Relaxed structures from a DFT study of these cases:
- a Ga dangling bond (backed by two As and one O) with added F near the interface of Al2O3 on cation-terminated In0.5Ga0.5As(001)
- a Ga dangling bond (backed by two As and one O) near the interface of Al2O3 on cation-terminated In0.5Ga0.5As(001)

They can include metastable forms and reference structures, such as a clean host or a free molecule. Learned potentials proposed many of the starting structures, and made any amorphous part.

A periodic cell (Al58As48FGa28H2In28O98, net moment 1 μB), relaxed in r2SCAN:
263
Lattice="11.849 0 0 0 11.7451 0 0.4268 0.5867 31.418" pbc="T T T"
In 6.54 5.627 0.013
In 0.475 0.11 0.056
Ga 9.101 3.127 0.09
O 7.89 10.59 0.129
Ga 2.673 3.308 0.232
In 11.442 6.594 0.266
In 6.141 0.044 0.459
Ga 8.987 9.272 0.85
Ga 2.923 9.163 0.854
As 4.399 4.741 1.505
As 7.658 1.804 1.648
As 10.264 4.704 1.648
As 7.546 7.463 1.748
As 1.702 1.663 1.816
As 1.56 7.463 1.819
As 10.563 10.776 1.882
As 4.443 10.601 2.019
In 0.053 3.207 3.099
In 5.939 3.265 3.064
Ga 9.03 0.361 3.217
Ga 3.112 6.073 3.174
Ga 8.912 6.079 3.237
In 6.021 8.938 3.31
In 0.098 9.107 3.31
Ga 3.026 0.34 3.384
As 1.678 4.643 4.598
As 7.65 10.54 4.629
As 4.483 1.794 4.696
As 10.328 1.828 4.699
As 7.559 4.611 4.679
As 10.315 7.573 4.678
As 4.332 7.563 4.761
As 1.706 10.539 4.776
In 6.054 0.256 6.138
In 11.898 0.292 6.15
Ga 3.02 3.21 6.093
In 0.116 6.133 6.125
Ga 8.983 9.083 6.134
Ga 8.972 3.229 6.183
In 6.077 6.161 6.155
Ga 3.044 9.104 6.24
As 1.667 1.735 7.589
As 7.632 1.734 7.631
As 10.358 4.688 7.628
As 1.642 7.649 7.643
As 7.622 7.649 7.643
As 4.444 10.572 7.646
As 10.315 10.555 7.616
As 4.321 4.668 7.656
F 3.335 3.411 8.94
Ga 3.072 0.323 9.093
Ga 8.992 0.279 9.111
In 0.129 3.225 9.109
In 6.072 3.211 9.129
Ga 3.013 6.224 9.112
Ga 9.016 6.177 9.085
In 6.018 9.107 9.133
In 11.903 9.119 9.116
As 1.679 10.588 10.548
As 4.476 1.725 10.614
As 10.364 1.746 10.575
As 7.652 4.735 10.566
As 1.652 4.76 10.601
As 4.428 7.612 10.588
As 10.352 7.614 10.597
As 7.639 10.554 10.588
Ga 9.011 3.248 12.019
Ga 3.054 3.252 11.979
Ga 3.008 9.075 11.981
Ga 8.973 9.06 12.043
In 6.086 0.29 12.08
In 11.949 0.279 12.082
In 6.05 6.165 12.084
In 11.935 6.175 12.125
As 4.4 10.515 13.386
As 7.656 1.837 13.51
As 1.672 1.85 13.482
As 4.421 4.674 13.494
As 10.327 10.507 13.507
As 10.361 4.662 13.571
As 7.66 7.609 13.588
As 1.676 7.683 13.57
Ga 3.08 0.301 14.751
Ga 9.013 0.317 14.904
Ga 3.065 6.147 14.936
In 5.996 9.15 14.918
In 5.981 3.218 15.014
In 11.946 3.234 15.114
Ga 9.019 6.086 15.08
In 11.815 9.021 15.085
As 1.622 10.73 16.215
As 4.51 1.492 16.333
As 7.474 10.789 16.31
As 4.505 7.577 16.396
As 10.386 1.601 16.511
As 7.652 4.561 16.54
As 1.783 4.735 16.49
As 10.388 7.458 16.691
Ga 2.91 9.078 17.411
Ga 8.77 9.137 17.502
Ga 3.085 2.933 17.625
In 6.429 6.464 17.801
In 0.443 0.502 18.028
Ga 8.892 2.842 18.01
O 1.536 8.026 18.151
In 6.098 0.415 18.281
In 0.507 6.209 18.307
O 7.391 8.186 18.393
O 1.638 2.146 18.582
O 7.869 1.515 18.927
O 4.355 3.351 18.94
H 9.657 3.73 19.027
O 2.828 10.045 19.092
O 8.766 10.189 19.126
O 3.389 6.04 19.51
O 4.351 0.72 19.597
Al 1.372 9.007 19.589
O 5.745 10.27 19.674
O 0.753 4.644 19.764
Al 4.601 4.857 19.784
O 6.091 5.85 19.794
Al 7.24 9.321 19.762
O 11.519 9.354 19.833
O 11.69 11.779 19.961
Al 1.178 2.975 20.068
Al 10.216 10.662 20.127
Al 4.062 10.807 20.144
O 11.818 6.978 20.472
Al 4.402 2.265 20.571
Al 8.044 1.491 20.746
O 11.494 2.519 20.815
O 6.303 2.218 20.897
O 2.292 8.337 20.947
Al 3.127 6.831 20.995
O 9.607 0.51 21.115
O 2.628 2.946 21.085
Al 0.491 5.531 21.25
O 7.225 8.23 21.196
Al 11.034 8.359 21.336
O 4.783 4.041 21.371
Al 6.23 6.732 21.361
O 9.621 9.564 21.417
O 8.597 3.113 21.5
Al 11.456 0.864 21.634
O 3.226 10.632 21.801
Al 10.326 3.3 21.939
Al 6.739 3.705 21.907
O 7.375 11.937 21.914
O 2.157 5.677 21.994
O 4.581 6.944 21.986
O 4.335 1.216 22.168
O 10.991 4.923 22.231
O 1.282 0.935 22.384
Al 3.102 4.091 22.432
O 6.959 5.454 22.358
O 9.925 7.407 22.467
Al 8.525 8.569 22.494
O 0.368 9.065 22.521
Al 2.187 9.262 22.47
Al 6.016 1.102 22.602
Al 9.011 11.502 22.802
Al 2.907 12.12 22.814
O 10.893 11.456 23.034
O 11.043 2.326 23.244
O 6.55 2.71 23.357
Al 10.308 6.042 23.486
O 1.637 3.755 23.603
O 2.911 8.108 23.633
O 4.191 4.757 23.695
O 8.578 9.977 23.671
Al 1.075 2.068 23.79
Al 3.837 6.567 23.8
O 7.634 7.698 23.829
Al 11.836 10.234 23.817
O 8.862 1.177 23.946
Al 7.299 5.999 24.045
O 1.82 10.341 24.071
O 8.98 5.185 24.237
O 6.196 0.468 24.371
O 2.829 1.294 24.356
O 11.784 6.369 24.435
Al 7.356 1.786 24.6
Al 1.213 5.114 24.724
O 5.314 6.815 24.729
Al 10.343 1.677 24.891
Al 8.201 8.945 25.094
Al 2.429 8.987 25.097
O 12.121 1.452 25.23
Al 5.07 4.647 25.237
O 6.829 4.789 25.247
O 11.047 9.557 25.234
O 2.66 5.946 25.25
O 6.379 9.547 25.389
O 9.499 7.567 25.552
Al 8.565 4.142 25.704
Al 11.43 7.772 25.702
O 10.264 3.356 25.776
Al 6.102 11.228 25.846
Al 3.722 1.46 25.88
Al 5.423 8.162 25.891
O 4.659 3.022 25.961
O 7.854 2.522 26.069
O 1.272 8.315 26.213
O 3.755 8.758 26.217
O 9.775 0.496 26.267
O 1.062 4.304 26.305
O 4.597 11.799 26.537
O 8.615 9.7 26.694
Al 10.309 10.505 26.695
Al 0.767 1.045 26.837
O 4.561 5.356 26.9
Al 2.648 5.104 27.015
O 11.166 6.563 27.046
O 2.422 1.487 27.12
Al 11.445 3.662 27.083
Al 9.402 6.648 27.051
O 6.596 7.47 27.078
O 12.122 11.171 27.06
O 6.97 12.048 27.201
O 8.752 5.036 27.252
Al 8.484 1.271 27.361
Al 2.624 8.092 27.595
Al 4.886 3.658 27.732
O 11.575 2.066 27.866
O 1.944 6.448 27.981
Al 7.65 8.833 28.03
Al 5.624 6.327 28.122
O 3.132 3.807 28.204
O 10.84 9.448 28.209
Al 12.133 6.201 28.443
O 4.189 7.554 28.406
O 6.073 9.707 28.437
Al 5.438 12.097 28.351
O 4.94 2.086 28.465
O 8.833 2.656 28.537
O 6.295 4.607 28.47
O 8.883 7.458 28.463
Al 12.231 10.411 28.617
Al 8.039 4.211 28.715
O 11.769 4.491 28.682
O 1.979 9.52 28.687
Al 3.106 1.951 28.754
O 9.254 12.039 28.813
O 3.732 11.898 29.143
Al 10.572 1.41 29.22
Al 5.212 8.56 29.428
Al 10.008 8.469 29.458
O 8.452 9.494 29.519
O 6.207 7.11 29.741
O 11.455 7.181 29.673
O 11.765 11.768 29.716
Al 3.042 10.47 29.76
Al 8.092 11.152 29.785
O 6.534 12.018 29.831
O 1.741 2.129 29.912
Al 0.653 3.531 30.014
O 8.341 4.743 30.429
O 10.907 2.672 30.565
O 4.196 9.375 30.582
H 4.144 3.255 30.679
O 1.5 4.65 31.062
O 10.464 8.797 31.182
O 2.153 10.776 31.245

A periodic cell (Al58As48FGa28H2In28O98, charge +1), relaxed in r2SCAN:
263
Lattice="11.849 0 0 0 11.7451 0 0.4268 0.5867 31.418" pbc="T T T"
In 0.471 0.106 0.04
In 6.546 5.616 0.003
Ga 9.106 3.119 0.092
O 7.883 10.583 0.121
Ga 2.659 3.301 0.218
In 11.45 6.581 0.258
In 6.14 0.049 0.44
Ga 8.983 9.262 0.828
Ga 2.923 9.165 0.852
As 4.378 4.743 1.481
As 7.655 1.795 1.649
As 10.268 4.7 1.655
As 7.546 7.457 1.736
As 1.69 1.655 1.816
As 1.563 7.456 1.816
As 10.558 10.765 1.867
As 4.438 10.625 2.005
In 5.896 3.249 3.021
In 0.053 3.2 3.101
Ga 9.028 0.343 3.203
Ga 3.126 6.079 3.168
Ga 8.898 6.064 3.226
In 6.014 8.951 3.269
In 0.084 9.093 3.287
Ga 3.016 0.342 3.383
As 1.701 4.629 4.607
As 7.479 4.622 4.627
As 7.651 10.524 4.619
As 4.467 1.797 4.712
As 10.313 1.817 4.696
As 4.351 7.583 4.727
As 10.317 7.555 4.674
As 1.704 10.512 4.766
In 6.04 0.23 6.11
In 11.911 0.269 6.116
Ga 3.054 3.245 6.13
Ga 8.843 3.2 6.082
In 0.126 6.104 6.104
Ga 8.982 9.063 6.118
In 6.003 6.136 6.156
Ga 3.039 9.059 6.218
As 10.222 4.679 7.482
As 1.724 1.724 7.599
As 7.595 1.702 7.63
As 4.414 4.674 7.643
As 7.618 7.617 7.616
As 4.428 10.547 7.626
As 10.327 10.535 7.61
As 1.671 7.579 7.657
In 11.531 2.831 8.713
Ga 3.056 0.246 9.101
Ga 8.936 0.206 9.098
In 6.02 3.199 9.093
Ga 8.984 6.134 9.074
Ga 3.19 6.249 9.078
In 6.042 9.105 9.087
In 11.913 9.072 9.094
F 0.565 4.479 9.812
As 7.619 4.699 10.547
As 1.666 10.545 10.549
As 10.28 1.644 10.615
As 4.431 1.718 10.554
As 4.497 7.649 10.608
As 10.367 7.565 10.579
As 7.62 10.517 10.594
As 1.989 5.042 10.887
In 6.084 0.315 12.045
Ga 8.994 3.264 12.006
Ga 8.988 9.033 12.034
Ga 3.037 9.089 11.994
In 11.959 0.24 12.087
Ga 3.101 3.146 12.052
In 6.09 6.168 12.095
In 11.936 6.311 12.28
As 4.424 10.542 13.38
As 1.648 1.826 13.505
As 7.648 1.851 13.497
As 4.418 4.698 13.489
As 10.318 10.499 13.509
As 10.377 4.652 13.563
As 7.679 7.609 13.601
As 1.72 7.777 13.663
Ga 3.093 0.299 14.767
Ga 9 0.321 14.898
In 6.007 9.163 14.92
In 5.985 3.228 15.028
Ga 3.069 6.161 14.975
In 11.944 3.243 15.146
Ga 9.037 6.089 15.09
In 11.8 9.074 15.154
As 1.638 10.756 16.246
As 4.516 1.502 16.338
As 7.476 10.799 16.316
As 4.526 7.588 16.405
As 10.385 1.592 16.508
As 7.665 4.57 16.54
As 1.784 4.743 16.507
As 10.392 7.459 16.71
Ga 2.922 9.082 17.425
Ga 8.773 9.146 17.512
Ga 3.088 2.937 17.638
In 6.445 6.469 17.817
Ga 8.899 2.835 18.018
In 0.445 0.512 18.053
O 1.537 8.039 18.15
In 6.101 0.42 18.304
In 0.521 6.219 18.341
O 7.393 8.199 18.397
O 1.635 2.16 18.583
O 7.876 1.514 18.929
O 4.363 3.357 18.939
H 9.666 3.738 19.016
O 2.84 10.046 19.098
O 8.77 10.201 19.126
O 3.387 6.042 19.509
O 4.346 0.727 19.591
Al 1.376 9.017 19.596
O 5.755 10.287 19.674
O 0.756 4.646 19.775
Al 4.601 4.861 19.79
O 6.093 5.854 19.796
Al 7.248 9.33 19.774
O 11.521 9.356 19.831
O 11.695 11.782 19.973
Al 1.178 2.978 20.079
Al 10.22 10.668 20.137
Al 4.067 10.814 20.155
O 11.819 6.976 20.47
Al 4.405 2.267 20.579
Al 8.046 1.49 20.755
O 11.491 2.522 20.813
O 6.305 2.216 20.894
O 2.292 8.336 20.947
Al 3.128 6.831 21
O 9.609 0.509 21.12
O 2.633 2.946 21.086
O 7.224 8.233 21.198
Al 0.491 5.532 21.264
Al 11.034 8.359 21.338
O 4.786 4.04 21.372
Al 6.233 6.733 21.369
O 9.618 9.56 21.413
O 8.597 3.114 21.499
Al 11.454 0.874 21.654
O 3.228 10.629 21.802
Al 10.325 3.303 21.942
Al 6.74 3.703 21.91
O 7.375 11.932 21.913
O 2.159 5.677 21.997
O 4.583 6.942 21.986
O 4.337 1.207 22.165
O 10.99 4.924 22.239
O 1.286 0.936 22.387
Al 3.102 4.09 22.438
O 6.959 5.451 22.359
O 9.928 7.406 22.467
Al 8.527 8.566 22.498
O 0.37 9.066 22.519
Al 2.189 9.259 22.473
Al 6.016 1.094 22.608
Al 9.009 11.5 22.81
Al 2.908 12.114 22.819
O 10.892 11.452 23.039
O 11.044 2.313 23.234
O 6.548 2.703 23.357
Al 10.306 6.046 23.495
O 1.636 3.755 23.603
O 2.914 8.105 23.635
O 4.193 4.753 23.697
O 8.58 9.973 23.673
Al 1.084 2.065 23.796
Al 3.839 6.563 23.807
O 7.636 7.693 23.828
Al 11.838 10.231 23.82
O 8.859 1.179 23.946
Al 7.295 5.997 24.05
O 1.824 10.339 24.07
O 8.978 5.181 24.238
O 6.194 0.463 24.371
O 2.832 1.294 24.357
O 11.789 6.369 24.434
Al 7.353 1.783 24.605
Al 1.215 5.113 24.727
O 5.321 6.809 24.728
Al 10.344 1.67 24.889
Al 8.203 8.94 25.096
Al 2.434 8.985 25.099
O 12.123 1.45 25.23
Al 5.072 4.638 25.239
O 6.83 4.779 25.248
O 11.049 9.551 25.235
O 2.664 5.943 25.252
O 6.382 9.541 25.389
O 9.502 7.559 25.547
Al 8.566 4.136 25.702
Al 11.435 7.77 25.703
O 10.265 3.349 25.768
Al 6.1 11.22 25.844
Al 3.722 1.456 25.883
Al 5.426 8.155 25.892
O 4.661 3.015 25.964
O 7.854 2.517 26.076
O 1.276 8.312 26.214
O 3.76 8.752 26.218
O 1.065 4.3 26.305
O 9.776 12.234 26.262
O 4.595 11.792 26.538
O 8.618 9.69 26.697
Al 10.31 10.498 26.697
Al 0.766 1.041 26.839
O 4.565 5.349 26.902
Al 2.652 5.099 27.017
Al 9.406 6.638 27.048
O 11.17 6.558 27.043
O 2.421 1.483 27.122
Al 11.445 3.657 27.077
O 6.599 7.463 27.079
O 12.121 11.167 27.059
O 6.968 12.041 27.197
O 8.76 5.024 27.252
Al 8.484 1.258 27.355
Al 2.627 8.087 27.596
Al 4.889 3.652 27.734
O 11.575 2.063 27.866
O 1.948 6.443 27.982
Al 7.655 8.819 28.032
Al 5.628 6.32 28.122
O 3.135 3.803 28.209
O 10.844 9.438 28.208
Al 5.435 12.093 28.345
Al 12.136 6.193 28.438
O 4.192 7.549 28.407
O 6.084 9.7 28.445
O 4.941 2.081 28.468
O 8.851 2.642 28.542
O 6.303 4.599 28.472
O 8.888 7.445 28.462
Al 12.23 10.407 28.617
Al 8.048 4.199 28.712
O 11.765 4.485 28.678
O 1.979 9.515 28.688
Al 3.107 1.946 28.754
O 9.249 12.023 28.803
O 3.732 11.894 29.145
Al 10.551 1.415 29.21
Al 5.214 8.555 29.43
Al 10.014 8.456 29.454
O 8.458 9.478 29.525
O 6.209 7.102 29.742
O 11.457 7.168 29.672
O 11.755 11.768 29.712
Al 3.042 10.464 29.758
Al 8.086 11.137 29.774
O 6.535 12.015 29.822
O 1.742 2.127 29.917
Al 0.645 3.524 30.006
O 8.345 4.73 30.431
O 10.903 2.666 30.568
O 4.197 9.372 30.585
H 4.142 3.237 30.687
O 1.486 4.644 31.062
O 10.473 8.786 31.181
O 2.149 10.77 31.244

A periodic cell (Al58As48FGa28H2In28O98, charge +1), relaxed in r2SCAN:
263
Lattice="11.849 0 0 0 11.7451 0 0.4268 0.5867 31.418" pbc="T T T"
In 0.478 0.113 0.039
In 6.549 5.623 0
Ga 9.114 3.129 0.085
O 7.887 10.595 0.124
Ga 2.671 3.302 0.221
In 11.455 6.608 0.257
In 6.147 0.069 0.438
Ga 2.929 9.172 0.849
Ga 8.992 9.278 0.831
As 4.401 4.74 1.494
As 10.276 4.717 1.644
As 7.669 1.809 1.652
As 7.557 7.465 1.732
As 1.7 1.661 1.816
As 1.568 7.468 1.822
As 10.564 10.785 1.871
As 4.443 10.638 1.996
In 0.064 3.221 3.095
In 5.942 3.275 3.058
Ga 9.04 0.366 3.221
Ga 3.131 6.079 3.171
Ga 8.909 6.078 3.233
In 6.028 8.972 3.26
In 0.099 9.12 3.298
Ga 3.027 0.348 3.387
As 1.707 4.632 4.604
As 7.656 10.543 4.619
As 4.486 1.802 4.699
As 10.333 1.846 4.7
As 7.552 4.625 4.674
As 4.362 7.598 4.701
As 10.317 7.582 4.662
As 1.707 10.545 4.778
In 6.077 0.276 6.139
Ga 3.058 3.221 6.139
In 0.132 6.138 6.099
In 6.005 6.141 6.148
Ga 8.978 9.078 6.138
In 11.914 0.32 6.155
Ga 8.936 3.221 6.192
Ga 3.049 9.07 6.214
As 1.705 1.748 7.619
As 4.395 4.688 7.583
As 10.361 4.692 7.582
As 1.685 7.595 7.628
As 7.611 7.618 7.612
As 4.452 10.55 7.595
As 10.328 10.56 7.602
As 7.598 1.762 7.666
Ga 3.051 0.225 9.082
Ga 8.98 0.279 9.111
In 11.924 3.208 9.094
Ga 3.071 6.125 9.13
Ga 9.024 6.16 9.081
In 6.02 9.094 9.115
In 11.916 9.076 9.08
In 5.939 3.277 9.187
As 4.426 1.633 10.529
As 1.622 4.724 10.541
As 7.703 4.697 10.535
As 1.644 10.548 10.537
As 10.37 1.718 10.576
As 4.415 7.635 10.561
As 10.359 7.609 10.571
As 7.643 10.53 10.57
F 4.622 4.572 10.7
Ga 3.242 3.396 11.869
Ga 9.033 3.248 12.027
In 5.977 6.064 12.022
Ga 3.007 9.07 11.992
In 6.068 0.278 12.05
In 11.984 0.297 12.117
In 11.938 6.156 12.112
Ga 8.971 9.038 12.064
As 1.748 1.906 13.405
As 4.399 10.515 13.379
As 7.639 1.831 13.478
As 7.64 7.55 13.533
As 10.336 10.507 13.489
As 4.428 4.697 13.622
As 10.379 4.65 13.572
As 1.682 7.652 13.561
Ga 3.064 0.319 14.744
Ga 9.001 0.309 14.9
In 6.006 9.121 14.892
Ga 3.05 6.151 15.024
In 6.009 3.202 15.069
In 11.984 3.191 15.09
Ga 9.025 6.098 15.082
In 11.817 9.014 15.08
As 1.618 10.729 16.201
As 4.507 1.48 16.338
As 7.456 10.778 16.287
As 4.513 7.598 16.415
As 10.388 1.595 16.49
As 1.75 4.717 16.516
As 7.684 4.563 16.555
As 10.391 7.468 16.687
Ga 2.91 9.091 17.423
Ga 8.765 9.144 17.506
Ga 3.083 2.925 17.646
In 6.437 6.461 17.815
In 0.441 0.492 18.035
Ga 8.911 2.825 18.024
O 1.536 8.03 18.149
In 6.097 0.408 18.307
In 0.507 6.212 18.344
O 7.396 8.187 18.395
O 1.634 2.134 18.589
O 7.873 1.504 18.926
O 4.359 3.348 18.942
H 9.69 3.7 19.038
O 2.82 10.056 19.093
O 8.76 10.199 19.118
O 3.384 6.035 19.51
O 4.346 0.721 19.596
Al 1.368 9.01 19.592
O 5.747 10.277 19.668
O 0.755 4.635 19.778
Al 4.598 4.854 19.791
O 6.089 5.847 19.796
Al 7.242 9.321 19.769
O 11.513 9.347 19.828
O 11.685 11.775 19.959
Al 1.176 2.965 20.08
Al 10.212 10.661 20.13
Al 4.058 10.809 20.152
O 11.816 6.968 20.47
Al 4.403 2.262 20.582
Al 8.043 1.486 20.753
O 11.489 2.513 20.817
O 6.303 2.213 20.893
O 2.291 8.334 20.943
Al 3.125 6.827 20.998
O 9.604 0.503 21.116
O 2.63 2.94 21.089
O 7.219 8.228 21.197
Al 0.491 5.524 21.263
Al 11.029 8.353 21.334
O 4.784 4.035 21.374
Al 6.228 6.728 21.368
O 9.611 9.553 21.405
O 8.595 3.108 21.499
Al 11.451 0.862 21.644
O 3.225 10.625 21.8
Al 10.323 3.297 21.943
Al 6.739 3.699 21.909
O 7.372 11.929 21.914
O 2.157 5.675 21.998
O 4.579 6.939 21.985
O 4.335 1.203 22.168
O 10.988 4.919 22.238
O 1.282 0.93 22.384
Al 3.1 4.087 22.438
O 6.957 5.448 22.359
O 9.924 7.402 22.466
Al 8.522 8.563 22.495
O 0.366 9.062 22.515
Al 2.186 9.256 22.469
Al 6.015 1.092 22.61
Al 9.006 11.498 22.808
Al 2.904 12.111 22.82
O 10.889 11.447 23.031
O 11.041 2.315 23.24
O 6.547 2.701 23.357
Al 10.305 6.041 23.492
O 1.633 3.752 23.603
O 2.909 8.104 23.632
O 4.19 4.752 23.697
O 8.578 9.97 23.67
Al 1.077 2.063 23.792
Al 3.835 6.561 23.804
O 7.632 7.692 23.828
Al 11.835 10.229 23.816
O 8.859 1.175 23.948
Al 7.297 5.993 24.047
O 1.821 10.338 24.066
O 8.977 5.18 24.237
O 6.195 0.462 24.373
O 2.829 1.292 24.356
O 11.786 6.367 24.434
Al 7.353 1.782 24.605
Al 1.212 5.111 24.727
O 5.314 6.807 24.729
Al 10.342 1.673 24.892
Al 8.201 8.94 25.095
Al 2.431 8.985 25.096
O 12.12 1.449 25.23
Al 5.069 4.644 25.239
O 6.829 4.782 25.249
O 11.048 9.553 25.233
O 2.661 5.943 25.252
O 6.38 9.542 25.388
O 9.5 7.561 25.547
Al 8.565 4.138 25.704
Al 11.433 7.77 25.701
O 10.264 3.352 25.773
Al 6.101 11.221 25.847
Al 3.722 1.458 25.88
Al 5.423 8.156 25.889
O 4.659 3.019 25.964
O 7.853 2.519 26.074
O 1.273 8.313 26.213
O 3.757 8.754 26.216
O 9.775 0.492 26.265
O 1.063 4.301 26.306
O 4.596 11.797 26.539
O 8.616 9.694 26.695
Al 10.31 10.501 26.693
Al 0.767 1.043 26.837
O 4.562 5.352 26.903
Al 2.649 5.101 27.017
Al 9.402 6.643 27.049
O 11.166 6.561 27.044
O 2.421 1.485 27.121
Al 11.444 3.66 27.081
O 6.596 7.467 27.079
O 12.122 11.169 27.057
O 6.97 12.044 27.2
O 8.755 5.03 27.252
Al 8.484 1.264 27.359
Al 2.625 8.09 27.593
Al 4.887 3.656 27.733
O 11.577 2.066 27.868
O 1.946 6.446 27.982
Al 7.652 8.826 28.031
Al 5.625 6.324 28.122
O 3.132 3.805 28.209
O 10.841 9.444 28.206
Al 5.435 12.097 28.345
Al 12.134 6.199 28.439
O 4.19 7.554 28.406
O 6.081 9.706 28.443
O 4.941 2.085 28.469
O 8.844 2.649 28.541
O 6.299 4.604 28.474
O 8.886 7.452 28.463
Al 12.23 10.41 28.614
Al 8.044 4.205 28.712
O 11.767 4.49 28.681
O 1.977 9.517 28.688
Al 3.108 1.948 28.752
O 9.252 12.031 28.809
O 3.732 11.896 29.145
Al 10.561 1.413 29.213
Al 5.213 8.559 29.427
Al 10.012 8.465 29.453
O 8.455 9.485 29.525
O 6.207 7.108 29.741
O 11.454 7.176 29.672
O 11.761 11.77 29.712
Al 3.041 10.467 29.756
Al 8.087 11.145 29.777
O 6.535 12.022 29.824
O 1.747 2.131 29.918
Al 0.654 3.531 30.008
O 8.346 4.738 30.429
O 10.91 2.671 30.568
O 4.197 9.376 30.584
H 4.155 3.25 30.686
O 1.497 4.645 31.067
O 10.481 8.809 31.175
O 2.15 10.774 31.244
